Relaxed structures from a DFT study of RuO(OH) adsorbed on Ru(0001)

They can include metastable forms and reference structures, such as a clean host or a free molecule. Learned potentials proposed many of the starting structures, and made any amorphous part.

A slab (HO2Ru65), relaxed in rev-vdW-DF2 with the first 32 atoms held:
68
Lattice="10.8425 0 0 -5.4212 9.3898 0 0 0 22.5" pbc="T T F"
Ru 0 1.565 6
Ru 2.711 1.565 6
Ru 5.421 1.565 6
Ru 8.132 1.565 6
Ru -1.355 3.912 6
Ru 1.355 3.912 6
Ru 4.066 3.912 6
Ru 6.777 3.912 6
Ru -2.711 6.26 6
Ru 0 6.26 6
Ru 2.711 6.26 6
Ru 5.421 6.26 6
Ru -4.066 8.607 6
Ru -1.355 8.607 6
Ru 1.355 8.607 6
Ru 4.066 8.607 6
Ru 1.355 0.783 8.138
Ru 4.066 0.783 8.138
Ru 6.777 0.783 8.138
Ru 9.487 0.783 8.138
Ru 0 3.13 8.138
Ru 2.711 3.13 8.138
Ru 5.421 3.13 8.138
Ru 8.132 3.13 8.138
Ru -1.355 5.477 8.138
Ru 1.355 5.477 8.138
Ru 4.066 5.477 8.138
Ru 6.777 5.477 8.138
Ru -2.711 7.825 8.138
Ru 0 7.825 8.138
Ru 2.711 7.825 8.138
Ru 5.421 7.825 8.138
Ru -2.691 6.267 10.242
Ru 2.703 6.263 10.242
Ru 0.004 1.556 10.267
Ru 2.716 1.554 10.273
Ru 5.426 1.562 10.286
Ru 8.138 1.555 10.274
Ru -1.352 3.908 10.263
Ru 1.362 3.909 10.265
Ru 4.069 3.906 10.273
Ru 6.779 3.907 10.278
Ru 0.007 6.249 10.258
Ru 5.428 6.26 10.27
Ru -4.077 8.6 10.28
Ru -1.343 8.612 10.276
Ru 1.356 8.609 10.276
Ru 4.089 8.598 10.281
Ru 1.357 0.783 12.335
Ru 4.061 0.769 12.332
Ru 6.791 0.776 12.33
Ru 9.491 0.784 12.336
Ru 0.001 3.126 12.326
Ru 2.674 3.112 12.332
Ru 8.166 3.115 12.331
Ru -1.367 5.477 12.325
Ru 1.374 5.473 12.328
Ru 0.001 7.801 12.326
Ru 2.68 7.847 12.322
Ru -2.671 7.851 12.323
Ru 5.422 3.131 12.42
Ru 3.897 5.401 12.358
Ru 6.952 5.41 12.357
Ru 5.422 7.894 12.471
Ru 5.426 5.714 14.123
O 5.379 7.546 14.403
O 5.397 3.692 14.54
H 6.24 3.371 14.917

A slab (HO2Ru65), relaxed in rev-vdW-DF2 with the first 32 atoms held:
68
Lattice="10.8425 0 0 -5.4212 9.3898 0 0 0 22.5" pbc="T T F"
Ru 0 1.565 6
Ru 2.711 1.565 6
Ru 5.421 1.565 6
Ru 8.132 1.565 6
Ru -1.355 3.912 6
Ru 1.355 3.912 6
Ru 4.066 3.912 6
Ru 6.777 3.912 6
Ru -2.711 6.26 6
Ru 0 6.26 6
Ru 2.711 6.26 6
Ru 5.421 6.26 6
Ru -4.066 8.607 6
Ru -1.355 8.607 6
Ru 1.355 8.607 6
Ru 4.066 8.607 6
Ru 1.355 0.783 8.138
Ru 4.066 0.783 8.138
Ru 6.777 0.783 8.138
Ru 9.487 0.783 8.138
Ru 0 3.13 8.138
Ru 2.711 3.13 8.138
Ru 5.421 3.13 8.138
Ru 8.132 3.13 8.138
Ru -1.355 5.477 8.138
Ru 1.355 5.477 8.138
Ru 4.066 5.477 8.138
Ru 6.777 5.477 8.138
Ru -2.711 7.825 8.138
Ru 0 7.825 8.138
Ru 2.711 7.825 8.138
Ru 5.421 7.825 8.138
Ru 0.016 6.257 10.249
Ru 5.418 6.254 10.25
Ru 0.006 1.556 10.273
Ru 2.716 1.56 10.265
Ru 5.426 1.558 10.272
Ru 8.139 1.556 10.275
Ru -1.35 3.915 10.276
Ru 1.357 3.909 10.266
Ru 4.075 3.91 10.264
Ru 6.779 3.915 10.273
Ru 2.717 6.247 10.273
Ru -2.702 6.258 10.27
Ru -4.051 8.603 10.271
Ru -1.358 8.604 10.27
Ru 1.366 8.607 10.273
Ru 4.067 8.605 10.275
Ru 1.352 0.792 12.329
Ru 4.075 0.792 12.328
Ru 6.774 0.776 12.33
Ru 9.495 0.775 12.329
Ru 0.013 3.113 12.335
Ru 2.714 3.129 12.328
Ru 5.41 3.114 12.337
Ru 8.131 3.101 12.348
Ru 1.332 5.471 12.332
Ru 4.092 5.469 12.334
Ru 0.034 7.846 12.321
Ru 2.71 7.804 12.33
Ru 5.394 7.841 12.32
Ru -1.245 5.403 12.395
Ru 6.667 5.399 12.402
Ru -2.709 7.901 12.402
Ru -2.712 5.804 14.24
O -2.728 7.639 14.346
O 8.123 4.453 15.555
H 7.245 4.059 15.727

A slab (HO2Ru65), relaxed in rev-vdW-DF2 with the first 32 atoms held:
68
Lattice="10.8425 0 0 -5.4212 9.3898 0 0 0 22.5" pbc="T T F"
Ru 0 1.565 6
Ru 2.711 1.565 6
Ru 5.421 1.565 6
Ru 8.132 1.565 6
Ru -1.355 3.912 6
Ru 1.355 3.912 6
Ru 4.066 3.912 6
Ru 6.777 3.912 6
Ru -2.711 6.26 6
Ru 0 6.26 6
Ru 2.711 6.26 6
Ru 5.421 6.26 6
Ru -4.066 8.607 6
Ru -1.355 8.607 6
Ru 1.355 8.607 6
Ru 4.066 8.607 6
Ru 1.355 0.783 8.138
Ru 4.066 0.783 8.138
Ru 6.777 0.783 8.138
Ru 9.487 0.783 8.138
Ru 0 3.13 8.138
Ru 2.711 3.13 8.138
Ru 5.421 3.13 8.138
Ru 8.132 3.13 8.138
Ru -1.355 5.477 8.138
Ru 1.355 5.477 8.138
Ru 4.066 5.477 8.138
Ru 6.777 5.477 8.138
Ru -2.711 7.825 8.138
Ru 0 7.825 8.138
Ru 2.711 7.825 8.138
Ru 5.421 7.825 8.138
Ru 1.335 8.613 10.248
Ru 4.101 8.617 10.246
Ru 2.718 1.544 10.276
Ru 0.012 1.572 10.263
Ru 5.428 1.565 10.26
Ru 8.137 1.56 10.263
Ru -1.345 3.913 10.269
Ru 1.37 3.907 10.258
Ru 4.065 3.903 10.264
Ru 6.78 3.909 10.263
Ru 0.024 6.249 10.278
Ru -2.701 6.267 10.276
Ru 2.71 6.255 10.265
Ru 5.419 6.259 10.285
Ru -4.055 8.601 10.29
Ru -1.345 8.598 10.283
Ru 1.361 0.797 12.333
Ru 4.088 0.773 12.328
Ru 6.783 0.802 12.328
Ru 9.496 0.825 12.321
Ru 2.704 3.083 12.324
Ru 8.134 3.126 12.32
Ru 0.017 3.153 12.328
Ru 5.398 3.161 12.33
Ru 6.778 5.45 12.326
Ru -1.396 5.455 12.333
Ru -2.704 7.815 12.34
Ru 2.732 8.052 12.305
Ru 4.139 5.396 12.366
Ru 0.031 7.774 12.428
Ru 5.433 7.795 12.414
Ru 1.295 5.42 12.464
O 0.886 6.542 14.041
Ru 2.855 6.689 14.121
O 4.755 7.422 14.487
H 5.372 6.802 14.921

A slab (HO2Ru65), relaxed in rev-vdW-DF2 with the first 32 atoms held:
68
Lattice="10.8425 0 0 -5.4212 9.3898 0 0 0 22.5" pbc="T T F"
Ru 0 1.565 6
Ru 2.711 1.565 6
Ru 5.421 1.565 6
Ru 8.132 1.565 6
Ru -1.355 3.912 6
Ru 1.355 3.912 6
Ru 4.066 3.912 6
Ru 6.777 3.912 6
Ru -2.711 6.26 6
Ru 0 6.26 6
Ru 2.711 6.26 6
Ru 5.421 6.26 6
Ru -4.066 8.607 6
Ru -1.355 8.607 6
Ru 1.355 8.607 6
Ru 4.066 8.607 6
Ru 1.355 0.783 8.138
Ru 4.066 0.783 8.138
Ru 6.777 0.783 8.138
Ru 9.487 0.783 8.138
Ru 0 3.13 8.138
Ru 2.711 3.13 8.138
Ru 5.421 3.13 8.138
Ru 8.132 3.13 8.138
Ru -1.355 5.477 8.138
Ru 1.355 5.477 8.138
Ru 4.066 5.477 8.138
Ru 6.777 5.477 8.138
Ru -2.711 7.825 8.138
Ru 0 7.825 8.138
Ru 2.711 7.825 8.138
Ru 5.421 7.825 8.138
Ru 0.005 1.562 10.265
Ru 2.714 1.562 10.264
Ru 5.429 1.566 10.268
Ru 8.146 1.552 10.256
Ru -1.354 3.904 10.272
Ru 1.345 3.907 10.28
Ru 4.075 3.918 10.275
Ru 6.792 3.907 10.268
Ru -2.713 6.265 10.257
Ru 0.02 6.266 10.253
Ru 2.726 6.257 10.276
Ru 5.433 6.256 10.275
Ru -4.056 8.607 10.273
Ru -1.351 8.603 10.263
Ru 1.363 8.612 10.261
Ru 4.078 8.594 10.275
Ru 1.338 0.819 12.335
Ru 4.065 0.78 12.321
Ru 6.784 0.788 12.323
Ru 9.49 0.753 12.324
Ru 2.694 3.126 12.331
Ru 5.377 3.109 12.326
Ru 1.396 5.484 12.339
Ru 4.066 5.473 12.333
Ru -2.698 7.843 12.335
Ru 2.714 7.832 12.33
Ru 5.441 7.812 12.329
Ru 0.02 7.852 12.328
Ru 0.059 3.096 12.393
Ru 8.055 3.07 12.408
Ru 6.819 5.438 12.413
Ru -1.315 5.647 12.363
O 7.609 4.217 13.989
Ru -1.299 4.275 14.219
O -0.195 4.515 15.723
H 0.291 5.36 15.778
